Relaxed structures from a DFT study of Al(C2H5)2F adsorbed on Al-terminated Al3Ti(110)

They can include metastable forms and reference structures, such as a clean host or a free molecule. Learned potentials proposed many of the starting structures, and made any amorphous part.

A slab (Al67C4FH10Ti18), relaxed in rev-vdW-DF2 with the first 48 atoms held:
100
Lattice="10.842 0 0 -2.7105 12.9145 0 0 0 27.5" pbc="T T F"
Al 1.355 2.152 6
Al 4.066 2.152 6
Al 6.776 2.152 6
Al 9.487 2.152 6
Al -1.355 6.457 6
Al 1.355 6.457 6
Al 4.066 6.457 6
Al 6.776 6.457 6
Al -1.355 10.762 6
Al 1.355 10.762 6
Al 4.066 10.762 6
Al 6.776 10.762 6
Al 0 0 7.355
Ti 2.711 0 7.355
Al 5.421 0 7.355
Ti 8.132 0 7.355
Ti 0 4.305 7.355
Al 2.71 4.305 7.355
Ti 5.421 4.305 7.355
Al 8.132 4.305 7.355
Al 0 8.61 7.355
Ti 2.711 8.61 7.355
Al 5.421 8.61 7.355
Ti 8.131 8.61 7.355
Al 1.355 2.152 8.71
Al 4.066 2.152 8.71
Al 6.776 2.152 8.71
Al 9.487 2.152 8.71
Al -1.355 6.457 8.71
Al 1.355 6.457 8.71
Al 4.066 6.457 8.71
Al 6.776 6.457 8.71
Al -1.355 10.762 8.71
Al 1.355 10.762 8.71
Al 4.066 10.762 8.71
Al 6.776 10.762 8.71
Ti 0 0 10.066
Al 2.711 0 10.066
Ti 5.421 0 10.066
Al 8.132 0 10.066
Al 0 4.305 10.066
Ti 2.71 4.305 10.066
Al 5.421 4.305 10.066
Ti 8.132 4.305 10.066
Ti 0 8.61 10.066
Al 2.711 8.61 10.066
Ti 5.421 8.61 10.066
Al 8.131 8.61 10.066
Al 1.355 2.15 11.363
Al 4.065 2.155 11.406
Al 6.775 2.153 11.372
Al -1.349 6.454 11.407
Al 1.361 6.455 11.408
Al 4.075 6.461 11.407
Al 6.782 6.454 11.408
Al -1.364 10.761 11.39
Al 1.348 10.756 11.403
Al 4.06 10.763 11.373
Al 6.767 10.766 11.436
Al 9.48 2.153 11.492
Ti 0.024 4.301 12.76
Ti 5.424 4.305 12.777
Ti 2.711 8.604 12.775
Ti 8.139 8.615 12.797
Ti -0.009 12.91 12.769
Ti 5.378 12.91 12.78
Al 2.669 12.909 12.912
Al 10.82 0.017 12.964
Al 2.724 4.322 12.957
Al 8.149 4.253 12.977
Al 0.007 8.587 12.963
Al 5.434 8.633 12.989
Al 6.731 2.142 13.988
Al 1.391 2.153 13.983
Al -1.324 10.745 14.027
Al 4.005 10.729 13.969
Al 4.062 2.147 14.057
Al -1.348 6.431 14.062
Al 1.358 6.447 14.065
Al 4.077 6.454 14.062
Al 6.788 6.457 14.059
Al 1.343 10.757 14.057
Al 6.834 10.755 14.184
Al 9.503 2.167 14.362
Al 5.283 12.744 15.46
F 6.614 11.47 15.912
C 9.569 2.447 16.387
H 8.392 4.288 16.454
H -0.309 2.961 16.555
H 7.44 2.836 16.792
H 9.654 1.495 16.944
C 8.428 3.302 16.947
H 6.103 0.603 17.012
H 3.252 10.974 17.105
C 4.3 12.908 17.172
C 3.918 11.543 17.774
H 7.63 0.56 17.889
H 8.532 3.477 18.031
H 4.805 10.918 17.956
H 3.39 11.653 18.735

A slab (Al67C4FH10Ti18), relaxed in rev-vdW-DF2 with the first 48 atoms held:
100
Lattice="10.842 0 0 -2.7105 12.9145 0 0 0 27.5" pbc="T T F"
Al 1.355 2.152 6
Al 4.066 2.152 6
Al 6.776 2.152 6
Al 9.487 2.152 6
Al -1.355 6.457 6
Al 1.355 6.457 6
Al 4.066 6.457 6
Al 6.776 6.457 6
Al -1.355 10.762 6
Al 1.355 10.762 6
Al 4.066 10.762 6
Al 6.776 10.762 6
Al 0 0 7.355
Ti 2.711 0 7.355
Al 5.421 0 7.355
Ti 8.132 0 7.355
Ti 0 4.305 7.355
Al 2.71 4.305 7.355
Ti 5.421 4.305 7.355
Al 8.132 4.305 7.355
Al 0 8.61 7.355
Ti 2.711 8.61 7.355
Al 5.421 8.61 7.355
Ti 8.131 8.61 7.355
Al 1.355 2.152 8.71
Al 4.066 2.152 8.71
Al 6.776 2.152 8.71
Al 9.487 2.152 8.71
Al -1.355 6.457 8.71
Al 1.355 6.457 8.71
Al 4.066 6.457 8.71
Al 6.776 6.457 8.71
Al -1.355 10.762 8.71
Al 1.355 10.762 8.71
Al 4.066 10.762 8.71
Al 6.776 10.762 8.71
Ti 0 0 10.066
Al 2.711 0 10.066
Ti 5.421 0 10.066
Al 8.132 0 10.066
Al 0 4.305 10.066
Ti 2.71 4.305 10.066
Al 5.421 4.305 10.066
Ti 8.132 4.305 10.066
Ti 0 8.61 10.066
Al 2.711 8.61 10.066
Ti 5.421 8.61 10.066
Al 8.131 8.61 10.066
Al 9.494 2.146 11.401
Al 1.364 2.152 11.391
Al 4.075 2.156 11.439
Al 6.782 2.152 11.37
Al -1.355 6.46 11.408
Al 1.355 6.455 11.361
Al 6.777 6.457 11.374
Al -1.363 10.765 11.411
Al 1.35 10.766 11.411
Al 4.057 10.761 11.406
Al 6.77 10.754 11.403
Al 4.071 6.456 11.492
Ti 2.701 0.014 12.797
Ti 0.009 4.299 12.77
Ti 5.464 4.301 12.779
Ti 2.688 8.609 12.76
Ti 8.127 8.607 12.776
Ti 5.419 12.902 12.775
Al 8.172 4.302 12.912
Al 5.407 0.017 12.997
Al 2.732 4.32 12.962
Al -0.012 8.63 12.96
Al 5.403 8.553 12.978
Al 8.122 12.898 12.957
Al 1.323 2.14 14.028
Al 6.833 2.118 13.967
Al 6.823 6.447 13.991
Al 1.319 6.46 13.98
Al 9.497 2.147 14.055
Al -1.351 6.454 14.06
Al 4.051 10.731 14.057
Al -1.361 10.763 14.069
Al 1.351 10.761 14.067
Al 6.765 10.751 14.054
Al 4.009 2.146 14.188
Al 4.05 6.465 14.358
Al 5.562 4.137 15.458
F 4.228 2.869 15.914
C 3.971 6.729 16.386
H 5.106 8.596 16.467
H 2.997 7.22 16.558
H 6.091 7.163 16.795
H 3.906 5.773 16.939
H 7.494 4.867 16.969
C 5.092 7.606 16.953
H 7.521 2.317 17.121
C 6.564 4.3 17.159
C 6.897 2.935 17.788
H 5.982 4.909 17.871
H 5.986 2.356 18.005
H 4.983 7.772 18.038
H 7.451 3.046 18.735

A slab (Al67C4FH10Ti18), relaxed in rev-vdW-DF2 with the first 48 atoms held:
100
Lattice="10.842 0 0 -2.7105 12.9145 0 0 0 27.5" pbc="T T F"
Al 1.355 2.152 6
Al 4.066 2.152 6
Al 6.776 2.152 6
Al 9.487 2.152 6
Al -1.355 6.457 6
Al 1.355 6.457 6
Al 4.066 6.457 6
Al 6.776 6.457 6
Al -1.355 10.762 6
Al 1.355 10.762 6
Al 4.066 10.762 6
Al 6.776 10.762 6
Al 0 0 7.355
Ti 2.711 0 7.355
Al 5.421 0 7.355
Ti 8.132 0 7.355
Ti 0 4.305 7.355
Al 2.71 4.305 7.355
Ti 5.421 4.305 7.355
Al 8.132 4.305 7.355
Al 0 8.61 7.355
Ti 2.711 8.61 7.355
Al 5.421 8.61 7.355
Ti 8.131 8.61 7.355
Al 1.355 2.152 8.71
Al 4.066 2.152 8.71
Al 6.776 2.152 8.71
Al 9.487 2.152 8.71
Al -1.355 6.457 8.71
Al 1.355 6.457 8.71
Al 4.066 6.457 8.71
Al 6.776 6.457 8.71
Al -1.355 10.762 8.71
Al 1.355 10.762 8.71
Al 4.066 10.762 8.71
Al 6.776 10.762 8.71
Ti 0 0 10.066
Al 2.711 0 10.066
Ti 5.421 0 10.066
Al 8.132 0 10.066
Al 0 4.305 10.066
Ti 2.71 4.305 10.066
Al 5.421 4.305 10.066
Ti 8.132 4.305 10.066
Ti 0 8.61 10.066
Al 2.711 8.61 10.066
Ti 5.421 8.61 10.066
Al 8.131 8.61 10.066
Al 1.355 2.15 11.362
Al 4.065 2.155 11.406
Al 6.775 2.153 11.372
Al -1.349 6.454 11.408
Al 1.361 6.455 11.408
Al 4.075 6.462 11.407
Al 6.782 6.454 11.408
Al -1.364 10.761 11.39
Al 1.348 10.756 11.404
Al 4.06 10.763 11.373
Al 6.767 10.766 11.437
Al 9.48 2.153 11.492
Ti 0.023 4.301 12.762
Ti 5.425 4.305 12.777
Ti 2.711 8.604 12.775
Ti 8.139 8.616 12.798
Ti -0.009 12.91 12.769
Ti 5.377 12.91 12.778
Al 2.669 12.91 12.912
Al 10.82 0.017 12.961
Al 2.724 4.322 12.957
Al 8.149 4.252 12.98
Al 0.006 8.588 12.964
Al 5.435 8.633 12.99
Al 6.731 2.142 13.988
Al 1.392 2.153 13.981
Al -1.325 10.745 14.027
Al 4.005 10.729 13.969
Al 4.062 2.147 14.057
Al -1.348 6.431 14.062
Al 1.358 6.447 14.065
Al 4.077 6.454 14.062
Al 6.788 6.457 14.06
Al 1.342 10.757 14.058
Al 6.832 10.758 14.186
Al 9.503 2.161 14.36
Al 5.277 12.747 15.458
F 6.61 11.476 15.913
C 9.584 2.415 16.389
H 8.465 4.292 16.476
H -0.28 2.898 16.563
H 7.467 2.866 16.794
H 9.64 1.457 16.939
H 6.058 0.568 16.969
C 8.469 3.299 16.957
H 3.311 10.934 17.126
C 4.275 12.913 17.159
C 3.938 11.551 17.791
H 7.57 0.607 17.871
H 8.577 3.459 18.043
H 4.847 10.969 18.009
H 3.385 11.665 18.738

A slab (Al67C4FH10Ti18), relaxed in rev-vdW-DF2 with the first 48 atoms held:
100
Lattice="10.842 0 0 -2.7105 12.9145 0 0 0 27.5" pbc="T T F"
Al 1.355 2.152 6
Al 4.066 2.152 6
Al 6.776 2.152 6
Al 9.487 2.152 6
Al -1.355 6.457 6
Al 1.355 6.457 6
Al 4.066 6.457 6
Al 6.776 6.457 6
Al -1.355 10.762 6
Al 1.355 10.762 6
Al 4.066 10.762 6
Al 6.776 10.762 6
Al 0 0 7.355
Ti 2.711 0 7.355
Al 5.421 0 7.355
Ti 8.132 0 7.355
Ti 0 4.305 7.355
Al 2.71 4.305 7.355
Ti 5.421 4.305 7.355
Al 8.132 4.305 7.355
Al 0 8.61 7.355
Ti 2.711 8.61 7.355
Al 5.421 8.61 7.355
Ti 8.131 8.61 7.355
Al 1.355 2.152 8.71
Al 4.066 2.152 8.71
Al 6.776 2.152 8.71
Al 9.487 2.152 8.71
Al -1.355 6.457 8.71
Al 1.355 6.457 8.71
Al 4.066 6.457 8.71
Al 6.776 6.457 8.71
Al -1.355 10.762 8.71
Al 1.355 10.762 8.71
Al 4.066 10.762 8.71
Al 6.776 10.762 8.71
Ti 0 0 10.066
Al 2.711 0 10.066
Ti 5.421 0 10.066
Al 8.132 0 10.066
Al 0 4.305 10.066
Ti 2.71 4.305 10.066
Al 5.421 4.305 10.066
Ti 8.132 4.305 10.066
Ti 0 8.61 10.066
Al 2.711 8.61 10.066
Ti 5.421 8.61 10.066
Al 8.131 8.61 10.066
Al 1.348 2.147 11.404
Al 4.061 2.153 11.374
Al 6.767 2.156 11.436
Al 9.479 2.151 11.389
Al -1.355 6.454 11.361
Al 1.355 6.46 11.406
Al 4.065 6.458 11.373
Al -1.349 10.76 11.408
Al 1.365 10.766 11.407
Al 4.072 10.759 11.408
Al 6.782 10.759 11.408
Al 6.771 6.457 11.491
Ti 8.141 0.006 12.797
Ti -0.008 4.3 12.769
Ti 5.379 4.3 12.779
Ti 2.715 8.61 12.778
Ti 8.156 8.605 12.761
Ti 0.002 12.909 12.775
Al 2.671 4.3 12.912
Al 5.436 0.023 12.99
Al 8.112 4.321 12.96
Al 0.015 8.627 12.957
Al 5.44 8.556 12.982
Al -2.702 12.892 12.963
Al 4.007 2.12 13.971
Al 9.52 2.135 14.026
Al 4.023 6.447 13.99
Al -1.315 6.458 13.98
Al 1.345 2.147 14.058
Al 1.354 6.452 14.057
Al 6.785 10.736 14.062
Al -1.351 10.752 14.065
Al 1.368 10.759 14.062
Al 4.079 10.762 14.06
Al 6.836 2.146 14.183
Al 6.796 6.464 14.359
Al 5.287 4.136 15.46
F 6.62 2.864 15.91
C 6.893 6.712 16.388
H 5.787 8.595 16.489
H 7.875 7.188 16.557
H 4.782 7.174 16.807
H 6.948 5.752 16.935
H 3.36 4.851 16.985
C 5.787 7.601 16.966
H 3.367 2.302 17.155
C 4.298 4.297 17.169
C 3.991 2.932 17.811
H 4.88 4.919 17.871
H 4.911 2.367 18.021
H 5.902 7.756 18.052
H 3.446 3.042 18.763

A slab (Al67C4FH10Ti18), relaxed in rev-vdW-DF2 with the first 48 atoms held:
100
Lattice="10.842 0 0 -2.7105 12.9145 0 0 0 27.5" pbc="T T F"
Al 1.355 2.152 6
Al 4.066 2.152 6
Al 6.776 2.152 6
Al 9.487 2.152 6
Al -1.355 6.457 6
Al 1.355 6.457 6
Al 4.066 6.457 6
Al 6.776 6.457 6
Al -1.355 10.762 6
Al 1.355 10.762 6
Al 4.066 10.762 6
Al 6.776 10.762 6
Al 0 0 7.355
Ti 2.711 0 7.355
Al 5.421 0 7.355
Ti 8.132 0 7.355
Ti 0 4.305 7.355
Al 2.71 4.305 7.355
Ti 5.421 4.305 7.355
Al 8.132 4.305 7.355
Al 0 8.61 7.355
Ti 2.711 8.61 7.355
Al 5.421 8.61 7.355
Ti 8.131 8.61 7.355
Al 1.355 2.152 8.71
Al 4.066 2.152 8.71
Al 6.776 2.152 8.71
Al 9.487 2.152 8.71
Al -1.355 6.457 8.71
Al 1.355 6.457 8.71
Al 4.066 6.457 8.71
Al 6.776 6.457 8.71
Al -1.355 10.762 8.71
Al 1.355 10.762 8.71
Al 4.066 10.762 8.71
Al 6.776 10.762 8.71
Ti 0 0 10.066
Al 2.711 0 10.066
Ti 5.421 0 10.066
Al 8.132 0 10.066
Al 0 4.305 10.066
Ti 2.71 4.305 10.066
Al 5.421 4.305 10.066
Ti 8.132 4.305 10.066
Ti 0 8.61 10.066
Al 2.711 8.61 10.066
Ti 5.421 8.61 10.066
Al 8.131 8.61 10.066
Al 6.783 2.146 11.401
Al 1.358 2.156 11.41
Al 4.069 2.153 11.396
Al 9.487 2.153 11.402
Al 1.355 6.459 11.411
Al 4.065 6.461 11.414
Al 6.773 6.458 11.411
Al 9.483 6.453 11.409
Al -1.355 10.76 11.402
Al 1.355 10.758 11.389
Al 4.069 10.768 11.437
Al 6.778 10.761 11.374
Ti 8.146 0.001 12.778
Ti 0.003 4.304 12.786
Ti 5.424 4.289 12.793
Ti 2.707 8.628 12.796
Ti 8.13 8.61 12.778
Ti 0.004 12.912 12.772
Al 0.019 0.008 12.927
Al 2.711 12.883 12.925
Al 2.712 4.309 12.967
Al 8.134 4.285 12.984
Al -0.006 8.596 12.957
Al 5.416 8.642 13.01
Al 4.059 2.146 14.039
Al 9.519 2.143 14.037
Al 1.328 10.747 14.03
Al 6.805 10.792 13.993
Al 1.363 2.144 14.068
Al 6.777 2.098 14.062
Al 1.361 6.462 14.066
Al 4.07 6.46 14.068
Al 6.776 6.452 14.062
Al 9.484 6.456 14.065
Al -1.355 10.764 14.051
Al 4.051 10.784 14.205
Al 7.827 0.096 15.855
F 4.146 11.387 15.958
H 7.623 12.394 16.212
H 6.698 3.404 16.379
H 5.486 1.17 16.542
C 6.532 1.264 16.887
C 6.793 12.664 16.89
C 6.861 2.723 17.234
H 10.205 1.797 17.282
H 7.911 2.849 17.536
H 6.583 11.749 17.479
H 6.563 0.658 17.819
C 9.972 0.869 17.833
H 6.233 3.105 18.056
H 0.043 0.589 18.385
H 9.205 1.121 18.581
